Relaxed structures: amorphous Mo65Si35

A learned potential made each cell by melting and quenching, and DFT then relaxed it at 0 K.

A cell of the glass, with its volume free (Mo65Si35), relaxed in r2SCAN:
100
Lattice="11.4045 0 0 0 11.4045 0 0 0 11.4045" pbc="T T T"
Si 7.278 6.853 0.066
Si 2.87 0.971 0.35
Mo 6.599 9.29 0.379
Si 6.275 0.369 0.477
Si 10.528 10.887 0.46
Mo 0.008 4.156 0.567
Si 2.779 8.398 0.554
Mo 9.086 8.508 0.573
Mo 0.622 1.544 0.929
Si 10.835 6.631 1.084
Mo 8.628 5.325 1.278
Mo 9.687 2.357 1.443
Mo 1.618 10.412 1.512
Mo 2.801 3.5 1.705
Mo 5.797 4.654 1.776
Mo 8.322 0.059 1.94
Mo 3.628 6.286 2.073
Si 1.148 5.324 2.35
Mo 4.028 0.319 2.43
Si 7.431 2.623 2.493
Mo 6.473 7.36 2.452
Mo 1.333 7.761 2.592
Mo 4.12 8.925 2.555
Si 6.141 10.376 2.614
Si 4.984 2.477 2.705
Mo 10.645 9.26 2.737
Si 8.18 9.005 2.96
Mo 10.835 0.333 3.104
Si 1.816 1.056 3.165
Si 9.575 4.137 3.204
Mo 0.437 3.115 3.346
Mo 9.547 6.871 3.311
Si 4.093 4.432 3.744
Si 7.372 5.404 3.706
Mo 6.353 0.862 4.203
Mo 9.159 1.883 4.426
Mo 1.882 10.211 4.38
Mo 2.037 5.523 4.586
Si 2.893 7.902 4.559
Si 10.959 5.287 4.739
Mo 5.042 6.507 4.654
Mo 3.18 2.367 4.804
Mo 6.135 3.535 4.764
Mo 6.192 9.118 4.772
Mo 8.331 10.695 4.785
Si 4.19 11.034 4.911
Mo 0.12 7.703 5.079
Si 10.826 10.087 5.228
Mo 7.994 7.299 5.356
Mo 0.401 1.046 5.534
Mo 8.752 4.397 5.613
Si 1.111 3.528 5.758
Mo 3.692 4.532 6.429
Mo 7.528 1.951 6.584
Mo 3.889 8.973 6.672
Mo 4.852 2.028 6.829
Si 10.214 2.538 6.756
Si 5.899 7.495 6.831
Mo 5.915 10.986 6.776
Mo 2.755 0.276 6.941
Mo 2.217 7.021 6.893
Mo 6.495 4.99 7.113
Si 7.681 9.277 7.058
Mo 9.509 11.198 7.132
Mo 11.311 5.337 7.214
Mo 9.991 8.336 7.185
Mo 1.117 9.62 7.269
Si 8.854 6.145 7.413
Si 0.277 0.505 8.034
Mo 1.588 2.61 7.958
Mo 8.944 3.843 8.381
Si 6.608 2.919 8.725
Mo 4.525 6.413 8.705
Si 3.89 10.423 8.7
Si 8.475 1.374 8.8
Si 0.468 7.453 8.825
Mo 4.294 3.656 8.87
Mo 2.239 5.335 8.901
Si 7.034 6.693 8.987
Mo 5.961 9.034 9.021
Mo 6 0.58 9.248
Si 3.559 1.324 9.281
Si 11.373 4.077 9.377
Mo 2.774 8.332 9.431
Si 8.398 8.64 9.417
Mo 10.631 9.845 9.434
Mo 9.667 6.47 9.785
Mo 1.621 11.148 9.916
Mo 10.614 1.675 10.078
Mo 6.523 4.744 10.37
Mo 8.334 10.919 10.407
Mo 2.047 3.011 10.537
Si 9.292 4.034 10.74
Mo 7.629 2.285 11.125
Si 4.012 4.822 11.154
Mo 4.88 7.241 11.234
Mo 4.217 10.35 11.217
Mo 1.78 6.123 11.334
Mo 0.403 8.617 11.317
Mo 4.862 2.353 11.403

A cell of the glass, with its volume free (Mo65Si35), relaxed in r2SCAN:
100
Lattice="11.4032 0 0 0 11.4032 0 0 0 11.4032" pbc="T T T"
Mo 10.169 9.457 0.173
Si 5.377 4.481 0.425
Mo 0.745 5.383 0.425
Si 0.688 1.648 0.57
Si 10.436 7.082 0.621
Si 6.164 0.672 0.654
Mo 3.555 8.727 0.709
Mo 1.452 10.646 0.748
Mo 3.852 1.632 0.771
Mo 7.767 4.868 1.138
Mo 7.927 7.534 1.496
Mo 10.648 3.453 1.692
Mo 7.759 10.272 1.68
Mo 10.374 0.078 1.84
Mo 8.233 1.583 1.926
Si 2.563 6.8 1.899
Si 5.681 8.998 2.019
Mo 3.219 4.28 2.05
Mo 5.139 6.521 2.308
Mo 5.985 3.153 2.447
Mo 0.56 8.129 2.448
Si 3.234 11.273 2.373
Si 0.871 5.239 2.8
Mo 9.715 6.192 2.884
Si 9.638 9.087 2.933
Mo 5.651 0.154 3.08
Mo 1.329 1.674 3.059
Si 3.832 2.074 3.32
Si 1.093 10.495 3.323
Mo 3.385 8.99 3.372
Mo 8.701 3.762 3.473
Si 7.072 5.667 3.642
Si 10.259 1.814 3.759
Mo 7.351 8.171 4.064
Si 7.242 1.682 4.217
Mo 4.723 4.545 4.303
Mo 2.576 6.426 4.316
Mo 8.437 10.948 4.365
Si 2.307 3.844 4.489
Si 11.342 6.742 4.631
Mo 11.175 4.166 4.665
Si 4.978 7.3 4.76
Mo 3.167 0.151 5.003
Si 5.31 9.956 4.963
Mo 11.081 11.398 5.224
Mo 0.91 8.909 5.287
Mo 6.777 3.69 5.424
Mo 8.982 5.714 5.503
Si 4.59 2.295 5.579
Mo 9.515 8.714 5.602
Mo 1.117 2.225 5.927
Si 3.151 9.144 5.924
Mo 9.185 2.342 6.004
Mo 6.23 0.551 6.298
Mo 7.108 9.149 6.453
Mo 1.409 5.716 6.57
Mo 6.348 6.04 6.582
Mo 3.712 4.352 6.819
Mo 3.95 7.137 7.122
Si 10.878 7.233 7.073
Si 11.06 9.814 7.243
Mo 8.978 11.295 7.275
Si 8.285 4.356 7.439
Mo 10.882 4.327 7.499
Mo 1.67 11.142 7.522
Mo 3.518 1.473 7.641
Si 11.078 1.479 7.71
Si 8.449 6.925 7.694
Mo 4.475 10.051 7.738
Mo 5.954 3.173 7.845
Mo 1.788 8.249 8.002
Si 1.827 3.309 8.152
Si 7.278 1.265 8.457
Mo 9.182 9.14 8.74
Si 6.833 10.359 8.651
Mo 6.321 7.892 8.752
Si 4.846 5.709 8.864
Mo 9.144 2.587 8.962
Mo 2.172 5.661 9.112
Mo 7.096 4.982 9.527
Mo 10.991 6.426 9.464
Mo 5.145 0.821 9.649
Si 3.83 8.043 9.581
Si 0.309 9.484 9.592
Mo 4.301 3.449 9.71
Mo 2.834 10.431 9.846
Mo 10.926 0.341 9.907
Mo 2.183 1.482 9.93
Mo 0.111 3.334 10.074
Mo 8.62 6.897 10.309
Mo 8.196 0.103 10.524
Si 9.474 4.552 10.74
Mo 6.872 2.703 10.823
Si 7.707 9.077 10.807
Mo 5.415 9.873 10.79
Mo 1.458 7.864 10.971
Si 2.365 3.61 11.225
Mo 3.522 5.943 11.208
Mo 5.897 7.088 11.165
Si 9.64 1.994 11.344

A cell of the glass, with its volume free (Mo65Si35), relaxed in r2SCAN:
100
Lattice="11.3853 0 0 0 11.3853 0 0 0 11.3853" pbc="T T T"
Si 9.183 3.153 0.118
Si 4.563 9.617 0.178
Si 8.903 10.269 0.275
Mo 10.625 0.963 0.402
Mo 7.45 5.858 0.878
Mo 2.564 8.044 0.948
Si 9.855 5.314 1.094
Mo 11.279 9.674 1.112
Mo 7.484 1.675 1.274
Mo 2.586 4.841 1.282
Mo 2.275 11.049 1.262
Mo 4.715 0.588 1.49
Si 0.933 2.364 1.627
Mo 5.165 3.642 1.599
Mo 0.178 7.015 1.643
Si 6.208 8 1.817
Mo 8.693 8.229 2.127
Mo 6.951 10.438 2.147
Si 9.405 0.026 2.309
Mo 4.649 6.272 2.559
Mo 9.967 2.732 2.73
Si 7.474 3.786 2.73
Mo 4.232 9.171 2.741
Mo 2.956 2.125 2.882
Mo 0.673 4.578 3.018
Mo 0.406 0.29 3.065
Si 2.219 6.72 3.061
Si 7.179 6.287 3.253
Si 10.671 8.609 3.432
Mo 9.484 5.656 3.568
Mo 1.707 9.261 3.596
Si 3.361 4.426 3.743
Si 8.036 1.322 3.809
Si 3.698 11.365 3.802
Mo 5.685 1.983 3.946
Si 0.988 2.417 4.368
Mo 6.328 8.274 4.357
Mo 8.703 10.266 4.384
Si 6.167 10.931 4.531
Mo 5.601 4.969 4.762
Mo 0.383 6.858 4.833
Si 10.633 3.876 5.052
Mo 3.493 6.995 5.096
Si 11.236 10.302 5.134
Mo 8.15 3.544 5.16
Mo 9.073 7.916 5.238
Mo 10.194 1.289 5.343
Mo 2.002 0.389 5.517
Mo 4.136 9.53 5.54
Si 7.744 5.988 5.648
Mo 1.659 4.706 5.663
Mo 3.377 2.743 5.832
Mo 7.612 0.973 6.314
Si 5.895 2.935 6.306
Mo 1.67 8.901 6.289
Mo 4.744 0.509 6.513
Mo 6.878 9.741 6.69
Si 4.059 5.033 6.759
Mo 9.999 5.562 6.786
Mo 5.961 7.311 6.836
Mo 0.575 2.525 6.923
Mo 9.416 10.059 6.955
Si 10.879 7.986 7.084
Mo 9.366 3.157 7.481
Si 3.652 7.872 7.474
Mo 0.565 10.938 7.545
Mo 1.535 6.473 7.63
Mo 6.864 4.891 7.667
Si 3.094 10.389 7.769
Si 9.859 0.863 7.887
Si 2.474 1.366 8.226
Mo 8.507 7.596 8.161
Si 6.296 0.272 8.473
Si 7.205 2.635 8.485
Mo 4.63 2.806 8.595
Mo 2.346 3.895 8.596
Si 11.312 4.358 8.766
Mo 4.379 6.008 8.961
Mo 5.532 8.948 9.017
Si 7.96 9.932 9.049
Si 10.831 6.704 9.093
Mo 0.13 1.762 9.522
Mo 10.347 10.206 9.613
Mo 4.145 0.152 9.726
Mo 9.049 5.023 9.686
Si 6.825 6.476 9.658
Mo 2.985 8.656 9.687
Mo 8.521 1.229 9.975
Mo 1.478 10.941 10.124
Mo 1.854 6.056 10.414
Mo 6.615 4.05 10.509
Si 0.633 8.348 10.563
Si 3.969 4.289 10.682
Mo 6.586 11.111 10.888
Si 5.364 2.013 10.956
Mo 9.624 7.538 11.072
Mo 7.143 8.524 11.065
Mo 2.784 2.157 11.313
Mo 0.252 3.997 11.294
Mo 4.767 6.873 11.287

A cell of the glass, with its volume free (Mo65Si35), relaxed in r2SCAN:
100
Lattice="11.4149 0 0 0 11.4149 0 0 0 11.4149" pbc="T T T"
Mo 7.399 9.024 0.083
Mo 5.714 1.737 0.249
Mo 10.435 8.46 0.266
Si 2.27 9.248 0.283
Si 3.305 2.921 0.419
Mo 7.943 3.799 0.569
Si 5.474 10.614 0.609
Si 7.732 0.037 0.654
Mo 3.169 0.227 0.894
Mo 10.131 1.246 0.969
Si 4.864 7.873 0.962
Mo 6.746 6.181 1.293
Mo 1.06 7.197 1.29
Mo 3.812 5.405 1.448
Mo 9.902 5.956 1.508
Mo 1.304 4.317 1.589
Si 10.167 3.578 1.831
Mo 1.174 1.677 1.857
Si 8.524 7.914 1.986
Mo 9.518 10.224 1.967
Mo 0.902 10.023 2.18
Si 6.218 2.939 2.277
Si 3.696 9.842 2.738
Mo 8.052 1.305 2.81
Mo 6.532 9.314 2.758
Mo 5.35 0.417 2.858
Mo 3.776 2.644 2.862
Si 10.799 8.109 3.115
Si 2.395 6.514 3.177
Mo 8.113 4.193 3.347
Si 5.644 5.194 3.359
Mo 4.729 7.564 3.421
Si 10.921 0.386 3.456
Mo 0.034 5.6 3.688
Mo 2.265 0.353 3.919
Si 1.576 3.156 4.006
Mo 7.998 6.583 4.043
Mo 10.481 2.788 4.11
Mo 1.948 8.791 4.218
Si 7.186 10.991 4.49
Mo 8.809 9.039 4.588
Mo 5.752 3.071 4.714
Mo 3.397 4.93 4.728
Si 4.35 1.09 5.122
Si 8.208 2.41 5.111
Mo 4.744 10.106 5.156
Si 6.413 8.227 5.261
Si 9.531 4.91 5.404
Mo 9.417 0.235 5.509
Si 0.189 10.227 5.483
Si 1.598 6.555 5.69
Mo 10.581 7.293 5.675
Mo 0.607 1.436 5.834
Mo 5.657 5.903 5.891
Mo 3.75 7.748 5.962
Mo 0.52 4.315 6.08
Mo 2.863 2.718 6.229
Mo 6.532 1.173 6.521
Mo 2.581 10.804 6.496
Mo 7.492 4.172 6.729
Mo 8.123 7.115 6.835
Mo 7.18 9.995 6.901
Si 4.943 3.767 7.021
Mo 9.654 2.532 7.207
Mo 1.191 8.599 7.256
Mo 9.794 9.524 7.257
Mo 3.156 5.52 7.713
Mo 9.892 5.14 7.9
Mo 5.712 7.815 7.932
Si 4.71 10.315 7.874
Mo 0.048 0.102 7.96
Si 8.622 0.404 8.074
Si 2.505 1.321 8.222
Si 0.78 5.878 8.235
Mo 0.851 3.243 8.312
Si 3.339 8.138 8.369
Mo 6.131 5.318 8.687
Mo 6.327 2.319 8.762
Mo 10.312 7.462 8.78
Si 8.015 8.634 9.028
Mo 3.865 3.314 9.306
Si 8.243 4.034 9.325
Si 0.081 9.464 9.406
Mo 2.372 10.537 9.376
Mo 6.541 10.996 9.46
Si 10.526 1.529 9.684
Si 4.256 0.746 9.901
Mo 1.638 7.519 9.986
Mo 9.372 10.613 10.195
Si 6.305 7.25 10.313
Mo 4.422 9.161 10.347
Mo 8.185 1.771 10.362
Mo 4.091 6.258 10.411
Mo 8.601 6.292 10.444
Mo 1.412 1.951 10.521
Mo 1.868 4.822 10.528
Mo 10.476 3.782 10.742
Si 11.143 6.111 10.751
Si 5.595 4.288 11.121
Mo 0.401 11.081 11.244

A cell of the glass, with its volume free (Mo65Si35), relaxed in r2SCAN:
100
Lattice="11.4068 0 0 0 11.4068 0 0 0 11.4068" pbc="T T T"
Mo 8.548 1.91 0.145
Mo 2.008 1.965 0.137
Si 6.741 6.745 0.091
Si 0.096 3.995 0.233
Mo 4.362 0.386 0.354
Si 2.285 4.942 0.419
Mo 4.328 8.233 0.478
Mo 4.203 3.438 0.651
Mo 6.715 9.22 0.652
Mo 9.071 5.282 0.789
Si 6.938 0.183 1.046
Mo 9.264 10.651 1.049
Mo 0.065 6.308 1.299
Mo 10.728 1.962 1.538
Mo 1.618 8.277 1.811
Mo 0.807 10.916 1.78
Si 3.218 10.141 1.913
Mo 5.982 2.182 2.041
Mo 3.813 6.061 2.052
Si 10.53 8.737 2.116
Si 8.331 3.324 2.174
Mo 6.434 5.128 2.21
Si 3.24 1.638 2.419
Mo 8.281 7.377 2.425
Mo 1.687 3.805 2.514
Si 5.711 7.655 2.604
Si 10.675 4.296 2.793
Mo 5.413 10.719 2.919
Si 7.713 9.813 3.027
Mo 8.12 1.048 3.292
Si 10.219 10.976 3.286
Mo 4.339 3.772 3.484
Si 1.755 6.258 3.536
Mo 3.491 8.283 3.829
Mo 10.713 6.863 3.865
Mo 0.412 1.376 3.978
Mo 2.738 11.208 4.096
Si 6.7 3.41 4.201
Mo 0.706 9.376 4.178
Mo 8.835 4.568 4.478
Mo 5.236 1.308 4.574
Mo 2.57 2.414 4.916
Mo 6.319 8.376 4.937
Mo 9.272 9.064 4.923
Mo 5.57 5.734 4.973
Si 8.19 6.807 5.004
Mo 0.399 4.426 5.068
Si 3.091 4.897 5.329
Si 4.642 10.27 5.316
Si 10.126 2.61 5.379
Mo 7.206 10.857 5.415
Mo 10.078 0.138 5.706
Si 1.159 0.064 6.027
Mo 7.776 2.039 6.01
Mo 1.495 6.808 6.014
Si 4.177 7.643 6.234
Mo 5.301 3.192 6.436
Mo 2.442 9.41 6.385
Si 11.25 9.01 6.497
Si 7.367 4.732 6.66
Mo 10.104 6.563 6.665
Mo 3.499 0.739 6.921
Si 7.805 8.621 6.944
Mo 0.67 2.265 7.106
Si 2.901 3.218 7.297
Si 5.959 0.888 7.494
Mo 9.611 4.101 7.452
Si 0.524 4.786 7.56
Mo 3.984 5.419 7.605
Mo 6.164 6.877 7.613
Mo 5.446 9.782 7.577
Mo 8.288 10.945 7.747
Si 9.676 1.565 7.76
Si 2.94 10.35 8.538
Mo 11.212 10.956 8.458
Si 1.954 6.316 8.562
Mo 9.727 8.342 8.591
Si 5.945 4.501 8.734
Mo 1.006 8.532 8.657
Mo 7.477 2.549 8.77
Mo 3.868 7.958 8.96
Mo 8.004 5.878 9.127
Si 2.068 1.2 9.15
Mo 4.409 2.552 9.21
Mo 7.105 8.62 9.453
Mo 11.133 2.568 9.594
Mo 2.075 3.999 9.568
Mo 10.923 5.911 9.753
Mo 6.73 11.344 9.854
Si 9.199 10.361 10.016
Si 9.169 3.931 10.068
Si 4.822 9.917 10.12
Mo 4.468 5.761 10.432
Mo 11.244 0.382 10.903
Si 6.081 1.959 10.937
Mo 1.977 7.13 10.886
Mo 2.285 10.193 10.875
Mo 11.328 8.961 11.009
Mo 6.768 4.225 11.177
Mo 9.097 7.818 11.261

A cell of the glass, with its volume free (Mo65Si35), relaxed in r2SCAN:
100
Lattice="11.4084 0 0 0 11.4084 0 0 0 11.4084" pbc="T T T"
Mo 2.42 8.588 0.184
Mo 0.721 1.398 0.395
Mo 6.668 3.14 0.379
Mo 9.588 6.783 0.496
Mo 3.152 11.237 0.539
Si 5.375 0.807 0.702
Mo 2.57 5.637 1.017
Mo 5.419 5.288 1.182
Mo 10.962 4.478 1.329
Si 7.356 10.417 1.491
Mo 0.678 7.439 1.712
Mo 0.487 10.366 1.739
Mo 9.46 0.249 1.783
Mo 8.875 2.795 1.878
Si 1.801 3.344 1.945
Mo 4.26 2.644 2.134
Mo 8.172 5.338 2.177
Mo 4.452 7.635 2.241
Mo 7.149 7.972 2.189
Mo 9.599 8.973 2.38
Si 2.201 0.849 2.504
Mo 5.12 10.129 2.555
Mo 6.753 1.215 2.772
Si 6.497 3.697 2.871
Si 10.269 6.422 3.016
Mo 2.56 9.576 2.989
Mo 11.326 1.901 3.1
Mo 3.692 4.828 3.519
Si 2.403 7.069 3.568
Mo 0.919 5.04 3.772
Mo 5.991 6 3.834
Si 4.307 0.922 4.003
Mo 7.808 10.342 4.025
Si 8.909 1.484 4.119
Si 10.602 10.92 4.082
Mo 9.82 4.097 4.269
Mo 0.264 8.363 4.286
Mo 2.376 2.571 4.378
Si 6.095 8.357 4.534
Mo 8.544 7.051 4.705
Mo 1.785 0.028 4.87
Mo 5.432 3.014 4.917
Mo 4.567 10.204 5.123
Si 7.513 4.712 5.2
Si 6.611 0.72 5.391
Si 4.197 6.305 5.519
Si 9.51 9.12 5.529
Si 10.838 6.304 5.594
Si 2.339 9.065 5.611
Mo 10.968 1.697 5.706
Mo 8.453 2.728 6.349
Mo 2.997 4.135 6.296
Mo 9.042 11.404 6.364
Mo 1.81 6.746 6.509
Mo 0.119 10.113 6.494
Mo 4.187 1.421 6.574
Mo 0.343 4.181 6.583
Mo 6.491 6.668 6.734
Mo 7.112 9.334 6.703
Si 1.698 1.855 6.925
Mo 9.178 5.08 7.126
Si 8.819 7.528 7.233
Mo 4.102 8.288 7.181
Mo 6.015 3.923 7.251
Si 5.136 10.57 7.529
Mo 2.634 10.937 7.611
Si 4.308 5.723 7.825
Mo 6.75 1.097 7.875
Si 10.474 2.728 8.159
Mo 11.213 6.941 8.276
Si 3.781 3.126 8.473
Mo 9.681 9.442 8.455
Mo 0.081 0.401 8.612
Mo 1.341 8.927 8.595
Si 9.018 0.837 8.782
Mo 1.917 4.825 8.857
Mo 8.074 3.322 9.085
Si 7.144 10.261 9.071
Mo 5.853 7.992 9.162
Mo 8.284 6.384 9.366
Mo 2.929 6.988 9.351
Si 3.69 9.545 9.529
Mo 4.674 0.466 9.625
Si 5.771 2.665 9.587
Mo 10.619 4.772 9.566
Si 2.253 1.142 9.743
Mo 5.901 5.358 9.781
Si 1.153 10.545 10.613
Mo 7.526 0.669 10.841
Mo 9.962 2.382 10.756
Si 0.735 6.452 10.752
Si 10.131 11.169 10.785
Si 1.108 3.708 10.919
Mo 10.911 8.734 10.871
Mo 3.531 2.89 10.986
Mo 8.353 9.166 10.971
Si 8.612 4.593 11.196
Si 4.483 7.117 11.208
Mo 5.512 9.529 11.321
Si 6.992 6.98 11.393
